Relaxed point defects in Ga36AsN35 (P3m1)

Each is one defect in a periodic cell, named by the atoms that it adds and removes. Nearby atoms may have rearranged, and its site needn't be the most stable one. Unless it was free, the lattice is the bulk crystal's, which may come from another functional.

One interstitial H atom (AsGa36HN35, charge +1), loosely relaxed in r2SCAN:
73
Lattice="-4.8079 -8.3276 0 -9.6159 0 0 0 0 -10.4449" pbc="T T T"
Ga -11.137 -8.267 -10.355
Ga -9.61 -5.554 -10.421
Ga -3.206 -5.54 -10.436
Ga -8.027 -2.874 -10.356
Ga -4.801 -2.778 -10.428
Ga -1.61 -2.777 -10.437
Ga -3.187 -0.005 -10.443
As -9.571 -0.028 -8.581
N -9.614 -5.555 -8.466
N -12.791 -5.504 -8.474
N -6.432 -5.517 -8.482
N -11.246 -2.832 -8.475
N -4.81 -2.777 -8.465
N -3.251 -0.003 -8.48
N -11.146 -8.324 -8.427
N -7.983 -2.845 -8.429
Ga -11.216 -6.464 -7.809
Ga -8.013 -6.48 -7.832
Ga -9.628 -3.714 -7.808
Ga -6.391 -3.719 -7.807
Ga -3.211 -3.7 -7.82
Ga -4.786 -0.939 -7.805
Ga -4.802 -6.249 -7.745
Ga -7.778 -1.064 -7.694
Ga -1.801 -1.05 -7.745
N -11.22 -6.467 -5.853
N -8.016 -6.472 -5.866
N -9.622 -3.706 -5.853
N -6.404 -3.7 -5.85
N -3.21 -3.694 -5.858
N -4.81 -6.428 -5.806
N -7.976 -0.945 -5.761
N -4.804 -0.929 -5.848
N -1.644 -0.943 -5.807
Ga -4.829 -8.314 -5.288
Ga -11.179 -8.301 -5.206
Ga -8.037 -8.308 -5.203
Ga -9.616 -5.552 -5.208
Ga -12.801 -5.529 -5.199
Ga -6.437 -5.538 -5.204
Ga -11.223 -2.801 -5.2
Ga -8.015 -2.821 -5.209
Ga -4.807 -2.775 -5.203
N -8.061 -8.306 -3.256
N -4.871 -8.295 -3.285
N -12.81 -5.536 -3.252
N -6.455 -5.527 -3.256
N -11.229 -2.799 -3.253
N -11.225 -8.31 -3.246
N -9.627 -5.549 -3.237
N -8.035 -2.787 -3.249
N -4.824 -2.771 -3.239
Ga -8.066 -0.9 -2.888
Ga -4.828 -6.408 -2.696
Ga -1.676 -0.948 -2.695
Ga -11.225 -6.467 -2.587
Ga -8.031 -6.471 -2.59
Ga -9.631 -3.707 -2.588
Ga -6.422 -3.699 -2.599
Ga -3.219 -3.696 -2.594
Ga -4.819 -0.923 -2.596
H -7.08 -1.474 -1.269
N -4.79 -6.422 -0.758
N -1.635 -0.962 -0.757
N -7.836 -1.031 -0.716
N -11.219 -6.47 -0.619
N -8.005 -6.479 -0.626
N -9.622 -3.703 -0.62
N -6.41 -3.7 -0.633
N -3.207 -3.697 -0.637
N -4.803 -0.922 -0.63
Ga -4.832 -8.308 -0.402
Ga -6.396 -5.561 0.001

One interstitial H atom (AsGa36HN35, charge -1), loosely relaxed in r2SCAN:
73
Lattice="-4.8079 -8.3276 0 -9.6159 0 0 0 0 -10.4449" pbc="T T T"
Ga -9.611 -5.556 -10.427
Ga -7.996 -2.774 -10.43
Ga -1.612 -2.772 -10.432
N -12.723 -5.517 -8.555
As -4.814 -8.237 -8.467
N -9.615 -5.553 -8.471
N -6.505 -5.52 -8.549
N -7.97 -2.828 -8.467
N -1.643 -2.825 -8.467
N -4.807 -2.713 -8.536
N -6.362 -0.002 -8.48
N -3.262 -0.001 -8.482
Ga -11.219 -6.477 -7.853
Ga -8.014 -6.479 -7.852
Ga -9.615 -3.697 -7.838
Ga -6.348 -3.731 -7.813
Ga -3.266 -3.73 -7.82
Ga -4.811 -0.92 -7.844
Ga -4.806 -6.071 -7.684
Ga -7.819 -1.05 -7.731
Ga -1.805 -1.049 -7.73
H -4.806 -4.573 -7.114
N -11.216 -6.479 -5.875
N -8.011 -6.48 -5.875
N -9.612 -3.702 -5.866
N -4.804 -0.931 -5.87
N -6.448 -3.682 -5.818
N -3.165 -3.68 -5.825
N -7.971 -0.955 -5.782
N -1.637 -0.955 -5.783
N -4.804 -6.483 -5.715
Ga -11.196 -8.321 -5.207
Ga -8.028 -8.321 -5.206
Ga -9.613 -5.551 -5.232
Ga -12.804 -5.537 -5.2
Ga -6.421 -5.54 -5.2
Ga -11.202 -2.799 -5.185
Ga -8.022 -2.798 -5.183
Ga -4.806 -2.79 -5.224
Ga -9.613 -0.016 -5.235
N -11.205 -8.321 -3.258
N -8.031 -8.322 -3.258
N -9.616 -5.548 -3.259
N -4.809 -2.777 -3.255
N -9.618 -0.019 -3.251
N -12.795 -5.543 -3.249
N -6.44 -5.544 -3.249
N -11.208 -2.799 -3.237
N -8.027 -2.797 -3.235
Ga -4.809 -6.458 -2.694
Ga -7.992 -0.944 -2.658
Ga -1.627 -0.945 -2.658
Ga -11.209 -6.479 -2.608
Ga -8.025 -6.48 -2.608
Ga -9.617 -3.709 -2.575
Ga -6.414 -3.701 -2.609
Ga -3.205 -3.7 -2.608
Ga -4.81 -0.928 -2.611
N -4.802 -6.427 -0.758
N -11.203 -6.486 -0.655
N -8.02 -6.485 -0.654
N -6.407 -3.698 -0.66
N -3.203 -3.694 -0.659
N -7.968 -0.95 -0.719
N -4.805 -0.914 -0.663
N -1.639 -0.947 -0.719
N -9.612 -3.7 -0.614
Ga -4.802 -8.319 -0.291
Ga -12.814 -5.554 -0.033
Ga -6.406 -5.557 -0.029
Ga -4.806 -2.764 -0.025
Ga -6.409 -0.006 -0.001
Ga -3.201 -0.005 -0.002

One interstitial H atom (AsGa36HN35, atomic moments summing to 0.7 μB), loosely relaxed in r2SCAN:
73
Lattice="-4.8079 -8.3276 0 -9.6159 0 0 0 0 -10.4449" pbc="T T T"
Ga -9.612 -5.552 -10.429
As -4.807 -8.25 -8.498
N -12.749 -5.5 -8.526
N -9.616 -5.549 -8.471
N -6.481 -5.506 -8.524
N -7.994 -2.805 -8.479
N -4.808 -2.756 -8.5
N -1.619 -2.804 -8.482
N -6.358 -0.003 -8.481
N -3.264 -0.004 -8.482
Ga -11.214 -6.481 -7.843
Ga -8.018 -6.483 -7.845
Ga -9.616 -3.698 -7.838
Ga -6.409 -3.701 -7.847
Ga -3.205 -3.696 -7.849
Ga -4.81 -0.927 -7.835
Ga -4.808 -6.129 -7.704
Ga -7.813 -1.036 -7.727
Ga -1.806 -1.033 -7.725
H -4.813 -4.594 -6.971
N -11.213 -6.482 -5.873
N -8.011 -6.482 -5.874
N -9.612 -3.707 -5.869
N -6.419 -3.699 -5.852
N -3.194 -3.7 -5.858
N -4.803 -0.932 -5.867
N -7.965 -0.958 -5.786
N -1.641 -0.959 -5.787
N -4.804 -6.469 -5.737
Ga -11.19 -8.32 -5.199
Ga -8.032 -8.32 -5.201
Ga -9.612 -5.556 -5.222
Ga -12.788 -5.546 -5.191
Ga -6.437 -5.547 -5.189
Ga -11.207 -2.806 -5.195
Ga -8.019 -2.805 -5.193
Ga -4.805 -2.775 -5.209
Ga -9.612 -0.027 -5.246
N -11.201 -8.319 -3.254
N -8.035 -8.318 -3.256
N -9.618 -5.553 -3.253
N -11.216 -2.803 -3.251
N -9.618 -0.011 -3.268
N -12.796 -5.542 -3.249
N -6.439 -5.543 -3.248
N -8.021 -2.802 -3.249
N -4.811 -2.778 -3.25
Ga -4.809 -6.452 -2.694
Ga -7.989 -0.944 -2.675
Ga -1.631 -0.944 -2.676
Ga -11.211 -6.479 -2.599
Ga -8.024 -6.479 -2.599
Ga -9.618 -3.712 -2.588
Ga -6.413 -3.701 -2.6
Ga -3.207 -3.7 -2.601
Ga -4.809 -0.928 -2.6
N -4.803 -6.421 -0.757
N -7.969 -0.947 -0.733
N -1.636 -0.944 -0.733
N -11.21 -6.481 -0.639
N -8.014 -6.482 -0.64
N -9.613 -3.699 -0.626
N -6.41 -3.695 -0.647
N -3.202 -3.691 -0.648
N -4.804 -0.922 -0.647
Ga -4.801 -8.316 -0.326
Ga -6.402 -5.554 -0.029
Ga -3.206 -5.549 -0.032
Ga -8.007 -2.766 -0.002
Ga -4.807 -2.771 -0.013
Ga -1.603 -2.764 -0.004
Ga -6.41 -0.007 -0.003
Ga -3.197 -0.007 -0.004
